Relaxed structures from a DFT study of the aqueous equilibrium C7H4NO4⁻ ⇌ C7H3NO4²⁻ + H⁺; ligand, in any protonation state: dipicolinate

They can include metastable forms and fragments. Learned potentials proposed many of the starting structures.

A dissolved species (7 C, 3 H, 1 N and 4 O atoms, charge -2, singlet), relaxed in B3LYP-D4 in a continuum of water:
15
pbc="F F F"
N -0.289 0.914 -0.345
C -0.629 -0.194 -1.014
C -1.46 -0.035 -2.295
O -1.782 1.128 -2.652
O -1.766 -1.097 -2.907
C -0.249 -1.471 -0.573
C 0.504 -1.581 0.595
C 0.853 -0.421 1.284
C 0.433 0.818 0.777
C 0.796 2.116 1.512
O 0.39 3.205 1.029
O 1.485 1.998 2.564
H -0.543 -2.353 -1.141
H 0.816 -2.561 0.963
H 1.441 -0.464 2.201

A dissolved species with 12 outer waters (7 C, 27 H, 1 N and 16 O atoms, charge -2, singlet), relaxed in B3LYP-D4 in a continuum of water:
51
pbc="F F F"
N 0.136 -1.164 0.591
C -0.703 -2.181 0.39
C -1.789 -1.973 -0.657
O -1.801 -0.856 -1.264
O -2.597 -2.911 -0.855
C -0.59 -3.388 1.095
C 0.438 -3.518 2.03
C 1.314 -2.45 2.232
C 1.121 -1.282 1.482
C 2.029 -0.072 1.632
O 1.863 0.875 0.81
O 2.878 -0.071 2.563
H -1.291 -4.201 0.908
H 0.558 -4.445 2.594
H 2.131 -2.518 2.949
O -2.684 1.361 0.313
H -1.89 1.716 0.775
H -2.351 0.606 -0.21
O 0.348 0.882 -1.503
H -0.397 0.246 -1.375
H 0.862 0.797 -0.663
O 3.062 3.315 0.975
H 3.394 3.26 1.896
H 2.673 2.413 0.854
O 3.747 2.353 3.553
H 3.481 1.476 3.179
H 4.688 2.257 3.764
O -3.362 -0.108 -3.343
H -2.794 -0.125 -4.128
H -2.772 -0.385 -2.594
O -0.247 3.512 -1.857
H 0.214 3.769 -2.669
H -0.056 2.543 -1.748
O -4.525 -2.599 -2.763
H -4.271 -1.721 -3.124
H -3.848 -2.737 -2.051
O -0.463 2.351 1.681
H 0.275 1.776 1.398
H -0.185 3.237 1.348
O 2.338 -0.777 5.181
H 2.512 -0.567 4.235
H 2.546 0.045 5.651
O 0.642 4.638 0.521
H 0.388 4.305 -0.372
H 1.54 4.264 0.684
O -4.235 -4.537 -4.673
H -3.295 -4.561 -4.905
H -4.306 -3.826 -3.986
O 1.918 -0.037 -3.554
H 1.352 0.308 -2.82
H 2.001 0.706 -4.169

A dissolved species with 12 outer waters (7 C, 27 H, 1 N and 16 O atoms, charge -2, singlet), relaxed in B3LYP-D4 in a continuum of water:
51
pbc="F F F"
N -0.349 -1.13 0.36
C -0.836 -2.187 -0.293
C -1.994 -1.917 -1.243
O -2.511 -0.766 -1.224
O -2.358 -2.853 -2.009
C -0.299 -3.472 -0.132
C 0.77 -3.641 0.748
C 1.282 -2.528 1.417
C 0.688 -1.28 1.185
C 1.205 -0.017 1.855
O 0.501 1.031 1.752
O 2.306 -0.079 2.464
H -0.713 -4.317 -0.682
H 1.205 -4.63 0.907
H 2.121 -2.62 2.106
O -2.819 0.717 -3.472
H -3.708 1.103 -3.487
H -2.797 0.158 -2.653
O -1.793 1.426 0.272
H -2.021 0.575 -0.18
H -0.958 1.204 0.755
O -3.347 2.186 2.363
H -3.678 3.078 2.175
H -2.853 1.917 1.545
O 5.85 1.215 0.817
H 5.128 1.678 1.318
H 6.651 1.352 1.345
O -3.147 -5.407 -1.355
H -4.015 -5.475 -1.78
H -2.839 -4.496 -1.57
O -1.237 2.671 -2.124
H -1.722 2.056 -2.716
H -1.42 2.309 -1.222
O -3.138 -1.986 -4.532
H -3.059 -1.021 -4.404
H -2.917 -2.341 -3.64
O 4.578 -1.269 1.301
H 5.097 -0.458 1.107
H 3.756 -0.927 1.714
O 3.764 2.281 2.197
H 3.259 1.459 2.404
H 3.151 2.763 1.595
O 1.483 2.606 -2.046
H 0.498 2.625 -2.166
H 1.824 3.277 -2.657
O 1.667 3.29 0.656
H 1.664 3.084 -0.308
H 1.197 2.529 1.065
O -0.943 2.191 3.867
H -1.817 2.234 3.42
H -0.357 1.799 3.186

A dissolved species with 12 outer waters (7 C, 27 H, 1 N and 16 O atoms, charge -2, singlet), relaxed in B3LYP-D4 in a continuum of water:
51
pbc="F F F"
N -0.102 -0.523 0.879
C -0.26 -1.661 0.195
C -0.51 -1.524 -1.298
O -0.885 -0.391 -1.719
O -0.345 -2.545 -2.016
C -0.235 -2.912 0.823
C -0.052 -2.96 2.206
C 0.107 -1.768 2.914
C 0.071 -0.562 2.203
C 0.198 0.784 2.897
O -0.359 1.77 2.345
O 0.845 0.824 3.982
H -0.366 -3.824 0.24
H -0.038 -3.919 2.729
H 0.245 -1.765 3.996
O -1.149 -2.434 -4.638
H -1.564 -1.544 -4.668
H -0.804 -2.476 -3.711
O 0.736 4.237 2.689
H 1.36 4.041 3.421
H 0.25 3.38 2.6
O -2.196 0.11 -4.074
H -1.722 0.857 -4.468
H -1.726 -0.061 -3.22
O 0.931 1.474 -2.849
H 0.294 0.777 -2.587
H 0.52 2.306 -2.513
O 1.953 3.868 0.216
H 1.57 4.04 1.109
H 2.018 2.886 0.153
O -2.998 -4.428 -4.499
H -2.376 -3.661 -4.615
H -3.884 -4.034 -4.501
O -0.207 3.689 -1.564
H 0.546 3.872 -0.955
H -0.782 3.076 -1.043
O 3.022 -0.766 4.52
H 3.753 -0.13 4.511
H 2.223 -0.226 4.31
O -2.03 -4.816 -1.869
H -1.42 -4.051 -1.834
H -2.435 -4.749 -2.761
O 2.001 1.117 -0.255
H 1.203 0.683 0.12
H 1.778 1.212 -1.208
O -1.66 1.815 -0.147
H -1.206 1.737 0.724
H -1.375 1.002 -0.625
O 2.213 3.059 4.782
H 1.711 2.249 4.512
H 3.136 2.864 4.561

A dissolved species with 12 outer waters (7 C, 28 H, 1 N and 16 O atoms, charge -1, singlet), relaxed in B3LYP-D4 in a continuum of water:
52
pbc="F F F"
N 0.269 -0.98 0.432
C 0.685 -2.186 0.007
C 0.121 -2.696 -1.313
O -0.502 -1.856 -2.012
O 0.314 -3.904 -1.57
C 1.591 -2.895 0.787
C 2.057 -2.329 1.975
C 1.604 -1.067 2.37
C 0.685 -0.398 1.572
C 0.103 0.966 1.911
O 0.716 1.627 2.785
O -0.928 1.305 1.284
H 1.925 -3.875 0.45
H 2.774 -2.87 2.595
H 1.948 -0.6 3.291
H -0.407 -0.471 -0.151
O -2.941 -2.81 -2.861
H -2.714 -3.766 -2.89
H -2.062 -2.398 -2.692
O 3.411 1.809 2.129
H 2.489 1.788 2.472
H 3.664 2.744 2.152
O -1.259 0.794 -2.422
H -0.908 -0.118 -2.355
H -1.968 0.809 -1.734
O 0.902 2.337 -1.67
H 0.565 3.184 -1.297
H 0.103 1.807 -1.905
O -1.684 -5.325 -2.836
H -1.982 -5.965 -2.172
H -0.931 -4.849 -2.41
O -3.086 0.659 -0.35
H -3.35 -0.292 -0.332
H -2.373 0.752 0.314
O -0.008 4.117 3.667
H -0.465 4.013 4.514
H 0.239 3.198 3.394
O -1.631 3.962 1.394
H -1.165 4.216 2.221
H -1.454 2.992 1.344
O 0.016 4.752 -0.621
H -0.619 4.518 0.106
H -0.51 5.247 -1.267
O 3.004 1.014 -0.538
H 2.215 1.507 -0.873
H 3.126 1.283 0.399
O 3.386 -1.444 -1.668
H 3.241 -0.572 -1.224
H 4.02 -1.251 -2.374
O -3.837 -2.011 -0.398
H -3.593 -2.357 -1.294
H -4.797 -2.119 -0.336

A dissolved species with 12 outer waters (7 C, 27 H, 1 N and 16 O atoms, charge -2, singlet), relaxed in B3LYP-D4 in a continuum of water:
51
pbc="F F F"
N 0.438 -0.641 -0.96
C 1.01 -1.848 -0.965
C 1.865 -2.177 0.245
O 2.524 -1.222 0.747
O 1.856 -3.362 0.668
C 0.853 -2.744 -2.029
C 0.079 -2.345 -3.121
C -0.53 -1.088 -3.104
C -0.315 -0.263 -1.995
C -0.909 1.131 -1.9
O -0.225 2.004 -1.302
O -2.048 1.308 -2.416
H 1.336 -3.721 -2.002
H -0.053 -3.011 -3.976
H -1.148 -0.746 -3.935
O 4.18 2.22 -1.474
H 4.694 2.888 -0.997
H 3.444 1.983 -0.857
O 1.369 2.605 2.644
H 0.396 2.711 2.522
H 1.677 2.258 1.774
O 0.925 0.077 3.76
H 1.75 -0.454 3.676
H 1.176 0.984 3.468
O -0.818 -0.113 1.585
H -0.291 -0.181 0.758
H -0.162 -0.162 2.319
O -1.591 4.045 -0.123
H -1.044 3.377 -0.608
H -2.476 3.923 -0.531
O -0.776 -4.108 1.037
H -0.962 -3.787 1.932
H 0.175 -3.89 0.885
O -3.817 3.224 -1.634
H -3.175 2.534 -1.94
H -4.481 2.735 -1.126
O -2.511 -3.011 -0.803
H -1.864 -3.35 -0.137
H -2.073 -3.143 -1.656
O 2.11 1.507 0.189
H 2.198 0.536 0.337
H 1.288 1.598 -0.35
O -1.387 2.556 2.209
H -1.529 3.094 1.393
H -1.284 1.627 1.896
O 3.219 -1.454 3.33
H 3.057 -1.42 2.349
H 4.024 -0.933 3.473
O -3.736 -0.491 -0.913
H -3.191 0.078 -1.491
H -3.245 -1.34 -0.853
